Relaxed surfaces of FAsBa2 (I-42d)

Miller indices refer to the conventional cell with roughly a = 7.9 Å, c = 7.2 Å. A slab's termination, or an adsorbate's site, needn't be the most stable one. Unless it was free, the lattice is the bulk crystal's, which may come from another functional.

A (102) slab (18 As, 36 Ba and 18 F atoms), relaxed in r2SCAN+rVV10 with the first 24 atoms held:
72
Lattice="7.6131 0 0 0 17.2437 0 0 0 30.4562" pbc="T T F"
Ba 1.903 2.326 13.26
F 0 0.512 13.441
As 0 4.823 13.441
Ba 2.29 6.978 13.441
As 0 9.134 13.441
F 0 13.445 13.441
Ba 1.517 15.6 13.441
Ba 1.903 11.631 13.623
Ba 5.71 14.309 15.047
Ba 6.096 1.718 15.228
As 3.807 3.873 15.228
F 3.807 8.184 15.228
Ba 5.323 10.34 15.228
F 3.807 12.495 15.228
As 3.807 16.806 15.228
Ba 5.71 6.37 15.41
Ba 1.903 9.049 16.833
F 0 2.924 17.015
Ba 1.517 5.079 17.015
F 0 7.234 17.015
As 0 11.545 17.015
Ba 2.29 13.701 17.015
As 0 15.856 17.015
Ba 1.903 1.109 17.196
Ba 5.667 5.68 7.501
Ba 6.414 1.216 7.755
F 3.731 12.293 7.819
F 4.427 16.851 7.794
As 3.472 7.603 8.276
Ba 4.968 14.538 8.27
As 4.135 3.215 8.434
Ba 5.001 10.21 8.403
Ba 2.592 0.413 9.536
F 7.237 6.718 9.461
F 7.401 10.917 9.505
Ba 1.869 12.763 9.538
As 0.059 15.28 9.472
Ba 1.799 4.923 9.728
Ba 1.262 8.839 10.113
As 0.177 2.2 10.323
Ba 5.559 7.437 11.346
As 3.823 14.413 11.43
As 3.787 10.169 11.508
Ba 6.17 12.295 11.532
Ba 5.253 3.592 11.561
F 3.59 5.764 11.577
F 3.871 1.351 11.695
Ba 5.891 16.952 11.673
F 3.871 2.085 18.761
Ba 5.891 3.727 18.783
Ba 6.17 8.385 18.924
As 3.787 10.51 18.948
F 3.59 14.915 18.879
Ba 5.253 17.087 18.896
As 3.823 6.267 19.027
Ba 5.559 13.242 19.111
As 0.177 1.235 20.133
Ba 1.262 11.84 20.343
Ba 1.799 15.756 20.728
Ba 2.592 3.023 20.921
Ba 1.869 7.916 20.919
As 0.059 5.399 20.985
F 7.401 9.762 20.951
F 7.237 13.961 20.995
As 4.135 0.22 22.022
Ba 5.001 10.47 22.053
Ba 4.968 6.141 22.186
As 3.472 13.076 22.18
F 3.731 8.386 22.637
Ba 6.414 2.22 22.701
F 4.427 3.829 22.662
Ba 5.667 14.999 22.955
